Relaxed structures from a DFT study of a regular Al-O bond near the interface of amorphous Al2O3 on bixbyite In2O3(001)

They can include metastable forms and reference structures, such as a clean host or a free molecule. Learned potentials proposed many of the starting structures, and made any amorphous part.

A reaction's end (Al44H2In48O138), relaxed in r2SCAN:
232
Lattice="10.1571 0 0 0 10.1571 0 0 0 26.5713" pbc="T T T"
O 6.465 4.016 0.134
O 1.948 4.518 0.245
O 3.871 9.482 0.333
In 2.676 7.771 0.93
In 0.208 9.834 1.046
In 7.865 2.692 1.107
In 0.075 4.962 1.06
In 7.592 7.757 1.122
In 5.284 0.576 1.234
In 2.696 2.791 1.214
In 5.341 5.434 1.249
O 9.31 1.238 2.086
O 1.192 6.436 2.125
O 6.301 9.096 2.126
O 4.189 4.036 2.222
O 3.999 6.795 2.325
O 1.714 9.167 2.398
O 3.653 1.34 2.534
O 8.734 4.132 2.472
O 6.789 6.339 2.516
O 9.068 8.657 2.455
O 6.497 1.737 2.62
O 1.364 3.631 2.667
In 7.821 0.117 3.31
In 2.648 5.243 3.3
In 0.475 7.758 3.633
In 9.972 2.668 3.667
In 5.514 7.756 3.657
In 4.908 2.675 3.75
In 2.659 0.148 3.976
In 7.785 5.218 4.048
O 1.343 1.694 4.821
O 6.438 3.67 4.821
O 9.103 6.803 4.793
O 3.999 8.717 4.752
O 6.788 9.184 4.848
O 8.738 1.26 4.862
O 3.65 4.133 4.9
O 1.725 6.35 4.87
O 6.314 6.431 5.23
O 1.246 9.101 5.2
O 4.096 1.325 5.269
O 9.201 4.022 5.252
In 0.15 0.485 6.213
In 2.681 2.694 6.212
In 7.774 2.684 6.222
In 5.216 4.887 6.231
In 0.155 5.575 6.208
In 2.667 7.767 6.206
In 7.752 7.771 6.198
In 5.226 9.955 6.198
O 6.336 1.346 7.182
O 1.262 4.035 7.195
O 4.095 6.427 7.191
O 9.182 9.107 7.176
O 8.726 6.349 7.545
O 3.645 9.191 7.54
O 1.719 1.266 7.572
O 9.113 1.713 7.64
O 6.793 4.11 7.552
O 1.333 6.804 7.639
O 6.41 8.735 7.62
O 4.02 3.646 7.667
In 7.753 0.149 8.401
In 2.677 5.227 8.421
In 4.865 7.777 8.743
In 0.504 2.687 8.754
In 5.566 2.682 8.767
In 9.941 7.766 8.753
In 2.691 0.153 9.095
In 7.764 5.238 9.08
O 9.114 3.656 9.849
O 6.412 6.814 9.847
O 4.025 1.709 9.932
O 1.332 8.739 9.866
O 8.713 9.192 9.944
O 6.788 1.254 9.951
O 1.716 4.111 9.976
O 3.632 6.364 9.953
O 1.272 1.346 10.342
O 6.363 4.05 10.29
O 9.182 6.423 10.334
O 4.1 9.128 10.324
In 5.194 0.504 11.344
In 2.689 2.666 11.344
In 7.775 2.709 11.257
In 0.132 4.856 11.29
In 5.235 5.578 11.27
In 2.673 7.791 11.282
In 7.721 7.771 11.296
In 0.141 9.975 11.278
O 4.148 4.005 12.169
O 9.212 1.383 12.309
O 1.224 6.406 12.328
O 6.288 9.117 12.316
O 6.432 1.792 12.646
O 8.73 4.104 12.626
O 6.771 6.357 12.623
O 9.107 8.765 12.647
O 1.692 9.169 12.638
O 1.333 3.62 12.729
O 4.002 6.837 12.675
O 3.652 1.281 12.853
In 7.754 0.174 13.342
In 2.712 5.22 13.371
In 0.419 7.711 13.804
In 4.951 2.692 13.914
In 9.963 2.727 13.927
In 5.459 7.651 13.949
In 7.835 5.253 14.153
In 2.564 0.057 14.254
O 3.744 4.16 14.799
O 8.882 6.974 14.825
O 7.059 8.915 14.914
O 4.167 9.003 15.045
O 8.691 1.1 15.145
O 1.049 1.409 15.053
O 6.689 3.43 15.112
O 2.163 6.305 15.214
O 5.847 1 15.277
O 9.319 4.182 15.328
O 6.102 6.057 15.262
H 6.558 9.676 15.301
O 1.146 8.909 15.41
Al 7.249 1.815 15.978
Al 8.09 7.987 16.035
Al 0.004 0.156 16.079
Al 4.618 0.122 16.207
O 3.308 1.246 16.182
Al 6.1 4.64 16.318
Al 3.06 4.923 16.274
O 1.563 3.899 16.397
Al 1.881 2.138 16.702
Al 0.019 4.789 16.73
Al 1.704 7.303 16.66
O 9.252 8.977 16.906
O 4.606 4.14 17.109
H 7.56 0.399 17.185
O 0.127 6.52 17.179
O 7.528 5.01 17.406
O 7.015 7.68 17.381
O 0.633 1.087 17.51
O 6.958 2.489 17.579
O 2.826 6.117 17.624
O 5.286 9.89 17.741
O 1.519 8.516 18.009
O 9.765 3.949 18.325
O 2.464 2.804 18.435
Al 9.938 8.124 18.393
Al 6.62 0.826 18.546
Al 7.978 3.595 18.472
Al 7.565 6.414 18.453
Al 4.195 3.237 18.562
Al 5.793 8.343 18.657
O 4.109 7.921 19.05
Al 0.782 0.723 19.257
Al 1.109 3.6 19.341
O 5.042 1.899 19.425
Al 3.292 6.204 19.397
Al 2.605 8.723 19.387
O 6.231 6.69 19.495
O 8.926 6.976 19.462
O 6.821 9.472 19.591
O 9.775 9.547 19.599
O 2.484 0.289 19.747
O 4.286 4.607 19.657
O 6.953 4.05 19.785
O 7.781 1.541 19.93
O 0.342 2.202 20.159
O 1.883 4.899 20.241
O 2.032 7.335 20.299
Al 5.932 5.374 20.649
Al 8.245 9.86 20.622
Al 3.971 1.045 20.75
Al 6.467 2.586 20.847
O 4.256 6.261 21.261
Al 8.562 6.803 21.27
Al 3.693 4.265 21.433
Al 9.24 2.289 21.503
O 3.108 2.493 21.513
Al 1.649 6.181 21.65
O 5.569 1.222 21.719
O 5.439 3.962 21.8
O 7.291 5.733 21.805
O 7.906 8.4 21.785
O 3.741 9.5 21.761
O 9.155 0.563 21.983
O 10.042 6.121 22.006
O 7.736 2.952 22.071
Al 3.987 7.733 22.213
O 0.13 3.396 22.471
O 2.47 4.688 22.694
Al 1.808 2.861 22.789
O 1.48 0.981 22.923
O 2.39 7.369 22.864
Al 6.931 4.228 23.079
Al 2.932 0.02 23.179
Al 6.951 8.295 23.325
Al 10.143 0.096 23.369
Al 9.948 4.949 23.394
Al 5.746 1.194 23.459
O 5.226 7.74 23.497
O 0.105 8.595 23.941
O 6.905 10.02 23.974
O 4.116 0.936 24.102
O 6.178 2.728 24.166
O 8.431 4.657 24.172
O 6.119 5.374 24.189
O 7.953 7.373 24.424
Al 1.755 7.729 24.534
O 1.635 3.158 24.576
O 0.839 5.889 24.559
O 2.501 9.371 24.639
O 9.483 1.063 24.765
Al 4.832 6.367 24.886
Al 2.313 4.872 25.124
Al 7.497 5.796 25.249
O 4.094 4.592 25.292
Al 7.925 0.353 25.365
O 3.136 6.829 25.443
Al 9.452 7.774 25.375
Al 0.46 2.255 25.557
Al 5.266 3.285 25.558
Al 3.237 0.485 25.729
O 6.023 6.742 26.289
O 0.88 8.085 26.311
O 8.613 9.147 26.297
O 4.221 2.016 26.42
O 1.592 1.179 26.513
O 6.949 1.162 26.521
O 8.792 6.342 26.535
O 9.585 3.221 26.555

A reaction's end (Al44H2In48O138), relaxed in r2SCAN:
232
Lattice="10.1571 0 0 0 10.1571 0 0 0 26.5713" pbc="T T T"
O 6.475 4.027 0.126
O 1.95 4.515 0.251
O 3.871 9.476 0.34
In 2.671 7.77 0.938
In 7.867 2.693 1.111
In 0.077 4.961 1.071
In 7.594 7.758 1.132
In 0.206 9.833 1.054
In 5.282 0.575 1.242
In 2.697 2.791 1.224
In 5.341 5.436 1.254
O 9.309 1.242 2.085
O 1.193 6.438 2.129
O 6.302 9.099 2.127
O 4.191 4.036 2.223
O 3.999 6.796 2.328
O 1.713 9.171 2.401
O 3.653 1.341 2.538
O 8.732 4.135 2.474
O 6.788 6.341 2.519
O 9.068 8.66 2.459
O 6.496 1.741 2.619
O 1.362 3.637 2.67
In 7.82 0.122 3.316
In 2.649 5.247 3.308
In 0.475 7.763 3.641
In 9.97 2.674 3.674
In 5.514 7.761 3.663
In 4.909 2.679 3.757
In 2.657 0.154 3.982
In 7.787 5.225 4.054
O 1.343 1.704 4.825
O 6.437 3.679 4.821
O 9.102 6.81 4.795
O 3.997 8.725 4.75
O 6.787 9.19 4.848
O 8.737 1.269 4.861
O 3.65 4.14 4.901
O 1.724 6.357 4.873
O 6.314 6.438 5.231
O 1.244 9.11 5.201
O 4.093 1.334 5.271
O 9.203 4.031 5.253
In 0.149 0.494 6.217
In 2.681 2.704 6.22
In 7.772 2.694 6.225
In 5.216 4.898 6.235
In 0.153 5.585 6.216
In 2.667 7.777 6.21
In 7.752 7.778 6.205
In 5.224 9.965 6.202
O 6.334 1.36 7.176
O 1.263 4.046 7.199
O 4.095 6.439 7.19
O 9.181 9.116 7.172
O 8.728 6.358 7.548
O 3.638 9.204 7.537
O 1.715 1.278 7.576
O 9.112 1.725 7.635
O 6.796 4.124 7.553
O 1.334 6.815 7.642
O 6.408 8.749 7.617
O 4.021 3.661 7.667
In 7.752 0.162 8.398
In 2.679 5.24 8.428
In 4.863 7.791 8.745
In 0.498 2.697 8.757
In 5.569 2.701 8.771
In 9.946 7.782 8.759
In 2.675 0.162 9.101
In 7.768 5.245 9.089
O 6.417 6.828 9.833
O 6.792 1.277 9.936
O 4.014 1.728 9.92
O 9.114 3.658 9.86
O 1.327 8.756 9.88
O 8.72 9.211 9.936
O 1.713 4.122 9.977
O 3.633 6.379 9.954
O 6.37 4.061 10.299
O 9.191 6.432 10.329
O 4.092 9.149 10.31
O 1.244 1.359 10.354
In 5.198 0.529 11.321
In 2.677 2.675 11.338
In 7.788 2.703 11.274
In 0.14 4.872 11.294
In 5.248 5.605 11.27
In 2.682 7.817 11.289
In 7.727 7.793 11.284
In 0.116 9.991 11.31
O 4.136 4.031 12.153
O 6.287 9.136 12.238
O 1.238 6.423 12.32
O 9.174 1.361 12.394
O 6.422 1.816 12.627
O 8.762 4.106 12.63
O 6.795 6.357 12.601
O 1.686 9.184 12.649
O 4.03 6.876 12.675
O 9.096 8.762 12.653
O 3.628 1.3 12.832
O 1.359 3.641 12.752
In 2.736 5.268 13.364
In 7.666 0.136 13.459
In 4.921 2.739 13.846
In 0.41 7.724 13.792
In 9.998 2.716 13.923
In 5.518 7.749 13.922
In 7.867 5.288 14.129
In 2.584 0.051 14.266
O 3.843 4.271 14.798
O 8.94 6.928 14.853
O 7 8.938 14.888
O 4.181 9.044 14.998
O 1.065 1.381 15.066
O 6.692 3.604 15.054
O 5.825 1.236 15.181
O 2.131 6.273 15.222
O 8.671 1.12 15.256
O 6.151 6.198 15.286
O 9.311 4.119 15.352
O 1.164 8.881 15.422
Al 7.245 2.05 15.784
Al 7.992 7.992 15.929
Al 0.011 0.13 16.069
Al 4.795 0.146 16.084
O 3.358 1.177 16.244
Al 6.024 4.764 16.255
Al 3.054 4.923 16.267
O 1.6 3.853 16.389
Al 1.696 7.303 16.643
Al 1.917 2.075 16.718
Al 0.052 4.753 16.715
O 9.226 8.928 16.841
O 4.624 4.109 17.111
O 0.153 6.473 17.208
O 7.457 4.942 17.39
O 7.079 7.67 17.406
O 0.633 1.043 17.519
O 7.132 2.238 17.536
O 2.868 6.125 17.614
O 5.568 9.917 17.595
H 8.112 10.102 17.771
O 1.482 8.497 18.012
H 8.302 0.607 18.055
O 9.75 3.921 18.308
Al 7.963 3.539 18.412
Al 7.567 6.356 18.429
Al 9.905 8.065 18.352
O 2.446 2.774 18.452
Al 4.169 3.21 18.548
Al 5.836 8.33 18.613
Al 6.509 0.846 18.709
O 4.13 7.995 18.978
Al 0.753 0.679 19.266
Al 1.085 3.573 19.347
O 5.007 1.837 19.392
Al 3.361 6.225 19.377
O 6.197 6.629 19.433
Al 2.594 8.713 19.356
O 8.91 6.927 19.459
O 4.276 4.575 19.65
O 9.73 9.501 19.596
O 6.927 3.961 19.742
O 6.73 9.449 19.683
O 2.455 0.264 19.762
O 7.724 1.487 20.024
O 0.301 2.169 20.154
O 1.868 4.859 20.258
O 2.087 7.31 20.282
Al 5.93 5.338 20.619
Al 8.217 9.825 20.663
Al 3.939 1.018 20.77
Al 6.474 2.588 20.911
O 4.277 6.271 21.215
Al 8.568 6.775 21.265
Al 3.674 4.242 21.411
Al 9.24 2.266 21.53
O 3.092 2.476 21.506
Al 1.657 6.16 21.632
O 5.535 1.236 21.734
O 5.432 3.955 21.792
O 7.296 5.691 21.762
O 7.907 8.364 21.802
O 3.738 9.499 21.771
O 9.157 0.537 22.003
O 10.05 6.109 22.004
O 7.747 2.954 22.103
Al 3.987 7.725 22.199
O 0.136 3.383 22.479
O 2.487 4.678 22.695
Al 1.814 2.854 22.801
O 1.483 0.972 22.935
O 2.391 7.356 22.853
Al 6.934 4.236 23.09
Al 2.929 0.003 23.195
Al 6.944 8.287 23.339
Al 10.15 0.082 23.388
Al 9.955 4.943 23.399
Al 5.731 1.19 23.475
O 5.219 7.736 23.49
O 0.105 8.578 23.947
O 6.899 10.019 23.974
O 4.106 0.927 24.117
O 6.166 2.731 24.167
O 8.432 4.665 24.173
O 6.121 5.386 24.18
O 7.948 7.372 24.437
Al 1.752 7.71 24.531
O 1.641 3.155 24.583
O 0.847 5.879 24.558
O 2.496 9.355 24.65
O 9.485 1.059 24.772
Al 4.829 6.363 24.889
Al 2.321 4.87 25.134
O 4.102 4.588 25.3
Al 7.491 5.792 25.264
Al 7.922 0.353 25.37
O 3.133 6.817 25.44
Al 9.449 7.771 25.387
Al 0.462 2.254 25.565
Al 5.267 3.278 25.572
Al 3.229 0.477 25.742
O 6.018 6.74 26.29
O 0.876 8.078 26.317
O 8.61 9.149 26.301
O 4.22 2.013 26.428
O 1.591 1.175 26.517
O 6.942 1.171 26.516
O 8.79 6.34 26.543
O 9.585 3.225 26.554

A reaction's end (Al44H2In48O138), relaxed in r2SCAN:
232
Lattice="10.1571 0 0 0 10.1571 0 0 0 26.5713" pbc="T T T"
O 6.501 4.064 0.079
O 1.954 4.503 0.262
O 3.882 9.472 0.321
In 2.675 7.774 0.953
In 7.872 2.704 1.105
In 0.085 4.961 1.091
In 7.61 7.76 1.146
In 0.211 9.835 1.06
In 5.29 0.571 1.238
In 2.707 2.785 1.241
In 5.358 5.441 1.266
O 9.313 1.249 2.062
O 1.209 6.446 2.119
O 6.312 9.1 2.117
O 4.212 4.027 2.206
O 4.012 6.794 2.32
O 1.727 9.174 2.387
O 3.669 1.335 2.525
O 8.739 4.135 2.463
O 6.806 6.34 2.512
O 9.084 8.665 2.45
O 6.511 1.747 2.596
O 1.369 3.644 2.668
In 7.831 0.126 3.313
In 2.668 5.248 3.309
In 0.489 7.762 3.642
In 9.985 2.668 3.672
In 5.527 7.759 3.665
In 4.931 2.675 3.752
In 2.678 0.149 3.979
In 7.803 5.22 4.054
O 4.011 8.723 4.741
O 8.757 1.261 4.849
O 1.364 1.696 4.806
O 6.46 3.67 4.812
O 9.119 6.803 4.78
O 6.803 9.188 4.836
O 3.672 4.137 4.884
O 1.741 6.354 4.865
O 9.224 4.022 5.241
O 6.331 6.433 5.218
O 1.263 9.102 5.19
O 4.118 1.33 5.255
In 0.172 0.485 6.206
In 2.702 2.697 6.2
In 7.796 2.686 6.217
In 5.237 4.893 6.223
In 0.177 5.573 6.204
In 2.687 7.773 6.203
In 7.773 7.772 6.188
In 5.246 9.962 6.194
O 6.358 1.349 7.176
O 1.287 4.037 7.192
O 4.12 6.434 7.181
O 9.206 9.106 7.165
O 6.813 4.114 7.545
O 8.752 6.351 7.533
O 3.67 9.197 7.534
O 1.744 1.267 7.56
O 9.134 1.712 7.628
O 1.363 6.804 7.637
O 6.438 8.735 7.61
O 4.041 3.647 7.654
In 7.779 0.145 8.381
In 2.708 5.229 8.402
In 0.532 2.682 8.732
In 5.591 2.689 8.746
In 4.894 7.78 8.726
In 9.969 7.773 8.729
In 2.722 0.167 9.081
In 7.795 5.235 9.059
O 9.159 3.668 9.829
O 6.44 6.81 9.845
O 6.823 1.245 9.947
O 4.059 1.73 9.943
O 1.353 8.756 9.859
O 8.737 9.201 9.948
O 1.767 4.111 9.986
O 3.663 6.351 9.953
O 6.398 4.035 10.304
O 9.215 6.433 10.328
O 4.128 9.132 10.323
O 1.298 1.36 10.35
In 7.846 2.682 11.206
In 0.205 4.889 11.24
In 5.261 5.571 11.233
In 2.678 7.794 11.236
In 5.239 0.514 11.302
In 2.718 2.679 11.331
In 7.754 7.762 11.261
In 0.164 9.974 11.255
O 4.179 4.028 12.247
O 1.259 6.412 12.337
O 6.312 9.128 12.319
O 9.284 1.369 12.359
O 6.511 1.806 12.649
O 8.857 4.061 12.581
O 6.775 6.345 12.643
O 4.008 6.879 12.657
O 9.103 8.747 12.662
O 1.692 9.158 12.667
O 1.474 3.657 12.818
O 3.683 1.306 12.884
In 7.796 0.166 13.338
In 2.779 5.291 13.405
In 4.986 2.746 13.812
In 0.412 7.708 13.781
In 5.441 7.785 13.815
In 10.091 2.714 13.875
In 7.92 5.179 14.026
In 2.579 0.054 14.223
O 8.945 6.833 14.832
O 4.174 4.625 14.913
O 7.099 8.915 14.944
O 1.101 1.379 15.094
O 6.676 3.581 15.05
O 4.188 9.087 15.059
O 8.684 1.044 15.228
O 2.087 6.295 15.246
O 5.903 1.133 15.26
O 6.324 6.347 15.348
O 9.287 4.025 15.368
H 6.686 9.641 15.447
O 1.05 8.87 15.485
Al 7.311 2.043 15.779
Al 7.687 7.5 15.836
Al 0.008 0.171 16.059
Al 5.841 4.782 16.106
Al 4.697 0.226 16.173
O 3.372 1.309 16.347
O 1.622 3.89 16.333
Al 3.06 4.983 16.313
Al 0.039 4.764 16.681
Al 1.64 7.332 16.657
Al 1.877 2.121 16.751
O 9.124 9.043 16.995
O 4.591 4.098 17.176
O 0.087 6.503 17.215
O 7.37 4.912 17.348
H 8.325 9.425 17.382
O 0.597 1.07 17.526
O 7.125 7.656 17.473
O 7.303 2.053 17.552
O 2.824 6.16 17.647
O 5.589 9.881 17.584
O 1.439 8.502 18.044
O 9.723 3.947 18.274
Al 7.94 3.516 18.36
O 2.367 2.817 18.469
Al 7.539 6.273 18.471
Al 9.905 8.009 18.466
Al 4.101 3.195 18.58
Al 5.815 8.29 18.643
Al 6.464 0.84 18.751
O 4.103 8.02 19.009
Al 0.709 0.7 19.273
O 4.954 1.801 19.366
Al 1.019 3.612 19.365
Al 3.269 6.201 19.428
O 6.15 6.603 19.43
Al 2.567 8.732 19.39
O 8.88 6.881 19.504
O 6.791 9.416 19.616
O 9.698 9.504 19.612
O 6.905 3.93 19.706
O 4.222 4.554 19.687
O 2.412 0.288 19.765
O 7.674 1.442 20.05
O 0.242 2.195 20.153
O 1.798 4.927 20.219
O 2.032 7.342 20.312
Al 5.894 5.324 20.624
Al 8.203 9.832 20.691
Al 3.907 1.015 20.788
Al 6.481 2.584 20.927
O 4.243 6.272 21.222
Al 8.542 6.769 21.316
O 3.077 2.482 21.507
Al 3.682 4.23 21.45
Al 9.246 2.269 21.576
O 5.517 1.234 21.727
O 7.27 5.672 21.744
Al 1.626 6.169 21.667
O 5.431 3.942 21.791
O 7.869 8.367 21.809
O 3.709 9.499 21.759
O 9.154 0.538 22.017
O 10.024 6.108 22.04
O 7.747 2.962 22.103
Al 3.968 7.726 22.215
O 0.133 3.389 22.497
O 2.461 4.681 22.664
Al 1.806 2.855 22.818
O 1.474 0.974 22.923
O 2.375 7.361 22.869
Al 6.926 4.235 23.107
Al 2.912 10.154 23.201
Al 10.15 0.078 23.406
Al 9.944 4.938 23.438
Al 6.925 8.294 23.367
Al 5.719 1.189 23.479
O 5.201 7.754 23.491
O 0.089 8.571 23.941
O 6.896 10.03 23.973
O 4.094 0.925 24.103
O 6.149 2.74 24.148
O 8.411 4.659 24.181
O 6.108 5.405 24.157
O 7.937 7.358 24.431
O 1.646 3.159 24.586
O 0.85 5.867 24.565
Al 1.738 7.712 24.559
O 2.478 9.361 24.654
O 9.489 1.069 24.771
Al 4.818 6.356 24.9
Al 2.321 4.879 25.165
O 4.098 4.582 25.273
Al 7.463 5.776 25.293
Al 7.923 0.365 25.374
O 3.123 6.809 25.441
Al 9.43 7.77 25.393
Al 0.47 2.26 25.579
Al 5.266 3.279 25.573
Al 3.227 0.483 25.748
O 6.006 6.74 26.281
O 0.87 8.069 26.304
O 8.601 9.155 26.291
O 4.223 2.015 26.414
O 1.598 1.177 26.512
O 6.93 1.202 26.488
O 9.585 3.244 26.538
O 8.784 6.343 26.539

A reaction's end (Al44H2In48O138), relaxed in HSE06:
232
Lattice="10.1571 0 0 0 10.1571 0 0 0 26.5713" pbc="T T T"
O 6.435 3.991 0.175
O 1.938 4.489 0.25
O 3.866 9.491 0.356
In 2.676 7.781 0.947
In 7.864 2.688 1.12
In 0.081 4.95 1.082
In 7.609 7.761 1.144
In 0.208 9.84 1.072
In 5.286 0.575 1.247
In 2.707 2.791 1.238
In 5.354 5.438 1.272
O 9.309 1.242 2.1
O 1.193 6.431 2.137
O 6.311 9.096 2.13
O 4.186 4.048 2.239
O 4.004 6.798 2.328
O 1.712 9.171 2.411
O 3.659 1.345 2.55
O 8.736 4.133 2.48
O 6.796 6.348 2.526
O 9.073 8.666 2.472
O 6.493 1.731 2.628
O 1.367 3.634 2.68
In 7.822 0.126 3.325
In 2.649 5.246 3.315
In 0.481 7.76 3.645
In 9.976 2.674 3.682
In 5.521 7.768 3.668
In 4.912 2.683 3.763
In 2.664 0.156 3.99
In 7.793 5.226 4.06
O 1.349 1.701 4.833
O 6.441 3.682 4.823
O 9.109 6.808 4.801
O 4.006 8.729 4.754
O 8.746 1.274 4.864
O 3.657 4.139 4.909
O 1.729 6.361 4.875
O 6.791 9.191 4.851
O 6.322 6.44 5.231
O 1.254 9.111 5.202
O 4.099 1.336 5.275
O 9.206 4.035 5.255
In 0.156 0.496 6.219
In 2.688 2.705 6.225
In 7.778 2.697 6.226
In 5.221 4.901 6.237
In 0.159 5.587 6.219
In 2.674 7.779 6.211
In 7.757 7.78 6.207
In 5.23 9.969 6.205
O 6.344 1.362 7.176
O 1.272 4.05 7.201
O 4.098 6.44 7.191
O 9.185 9.121 7.17
O 8.736 6.364 7.549
O 3.646 9.204 7.538
O 1.719 1.283 7.58
O 9.121 1.726 7.631
O 6.8 4.126 7.552
O 1.338 6.816 7.639
O 6.412 8.755 7.615
O 4.03 3.667 7.669
In 7.759 0.167 8.396
In 2.685 5.245 8.427
In 4.868 7.795 8.743
In 0.502 2.702 8.756
In 5.577 2.706 8.77
In 9.953 7.786 8.756
In 2.682 0.165 9.101
In 7.774 5.248 9.086
O 6.42 6.828 9.828
O 6.799 1.288 9.929
O 4.023 1.729 9.921
O 9.121 3.664 9.86
O 1.333 8.761 9.878
O 8.73 9.214 9.926
O 1.715 4.127 9.972
O 3.64 6.388 9.95
O 1.254 1.364 10.349
O 6.377 4.068 10.293
O 9.196 6.435 10.322
O 4.094 9.155 10.306
In 5.206 0.534 11.314
In 2.685 2.683 11.333
In 7.791 2.712 11.272
In 0.147 4.879 11.29
In 5.253 5.609 11.265
In 2.69 7.823 11.287
In 7.732 7.797 11.273
In 0.123 9.998 11.299
O 4.138 4.042 12.149
O 6.301 9.147 12.223
O 1.246 6.426 12.329
O 9.177 1.366 12.387
O 6.426 1.818 12.62
O 8.769 4.113 12.621
O 6.8 6.364 12.589
O 9.102 8.773 12.63
O 1.69 9.19 12.64
O 1.364 3.648 12.741
O 4.037 6.878 12.669
O 3.632 1.309 12.827
In 7.675 0.139 13.446
In 2.745 5.272 13.367
In 4.923 2.735 13.839
In 0.403 7.741 13.774
In 10.008 2.72 13.91
In 5.529 7.751 13.91
In 7.873 5.291 14.12
In 2.588 0.051 14.258
O 3.847 4.262 14.793
O 8.942 6.934 14.83
O 7.011 8.934 14.866
O 6.7 3.606 15.049
O 4.197 9.06 14.969
O 1.062 1.376 15.054
O 8.669 1.119 15.243
O 5.824 1.25 15.184
O 2.149 6.26 15.23
O 9.321 4.119 15.334
O 6.165 6.194 15.269
O 1.161 8.875 15.404
Al 7.25 2.051 15.781
Al 7.995 7.989 15.916
Al 0.016 0.126 16.059
Al 4.798 0.148 16.075
O 3.352 1.165 16.224
Al 6.027 4.764 16.244
Al 3.056 4.913 16.267
O 1.601 3.842 16.385
Al 1.688 7.278 16.646
Al 1.92 2.067 16.71
Al 0.053 4.743 16.704
O 9.226 8.928 16.831
O 4.628 4.112 17.107
O 0.141 6.464 17.192
O 7.454 4.944 17.388
O 7.08 7.669 17.396
O 0.645 1.033 17.51
O 7.143 2.235 17.534
O 2.857 6.108 17.619
O 5.567 9.919 17.59
H 8.108 10.101 17.774
O 1.48 8.478 18.008
H 8.305 0.609 18.05
O 9.75 3.917 18.298
Al 9.9 8.072 18.342
O 2.453 2.769 18.444
Al 7.963 3.544 18.405
Al 7.571 6.36 18.422
Al 4.173 3.212 18.546
Al 5.838 8.33 18.607
Al 6.51 0.846 18.708
O 4.132 7.985 18.967
Al 0.76 0.678 19.259
Al 1.091 3.572 19.334
Al 2.598 8.704 19.347
O 5.008 1.837 19.391
Al 3.348 6.213 19.38
O 6.206 6.631 19.431
O 8.912 6.934 19.451
O 4.284 4.574 19.648
O 9.733 9.506 19.585
O 6.935 3.957 19.742
O 6.736 9.449 19.673
O 2.459 0.253 19.758
O 7.724 1.482 20.032
O 0.302 2.171 20.141
O 1.875 4.867 20.231
O 2.099 7.314 20.29
Al 5.934 5.339 20.615
Al 8.224 9.827 20.655
Al 3.938 1.02 20.773
Al 6.475 2.59 20.913
O 4.276 6.267 21.213
Al 8.572 6.778 21.259
Al 3.68 4.242 21.403
Al 9.238 2.263 21.52
O 3.092 2.478 21.502
Al 1.667 6.158 21.631
O 5.53 1.245 21.738
O 5.437 3.96 21.79
O 7.302 5.692 21.756
O 7.909 8.368 21.797
O 3.74 9.503 21.779
O 9.171 0.536 21.997
O 10.059 6.113 21.995
O 7.748 2.951 22.107
Al 3.987 7.723 22.196
O 0.133 3.385 22.463
O 2.477 4.675 22.669
Al 1.808 2.859 22.791
O 1.491 0.977 22.944
O 2.4 7.352 22.859
Al 6.944 4.243 23.09
Al 2.938 0.01 23.203
Al 6.944 8.303 23.334
Al 0 0.091 23.392
Al 9.974 4.947 23.39
Al 5.731 1.203 23.479
O 5.227 7.733 23.482
O 0.119 8.591 23.958
O 6.9 10.031 23.976
O 4.111 0.933 24.126
O 6.166 2.739 24.177
O 8.446 4.693 24.163
O 6.135 5.39 24.189
O 7.956 7.408 24.44
Al 1.765 7.712 24.537
O 1.621 3.169 24.572
O 0.865 5.882 24.552
O 2.509 9.358 24.655
O 9.486 1.065 24.774
Al 4.834 6.355 24.898
Al 2.316 4.867 25.143
Al 7.509 5.834 25.243
O 4.097 4.59 25.28
Al 7.926 0.357 25.374
Al 9.461 7.797 25.398
O 3.143 6.822 25.461
Al 0.461 2.264 25.572
Al 5.259 3.28 25.579
Al 3.228 0.484 25.751
O 6.029 6.725 26.297
O 0.887 8.09 26.329
O 8.621 9.162 26.317
O 4.212 2.014 26.436
O 1.587 1.185 26.524
O 6.947 1.163 26.528
O 8.797 6.358 26.54
O 9.576 3.224 26.564
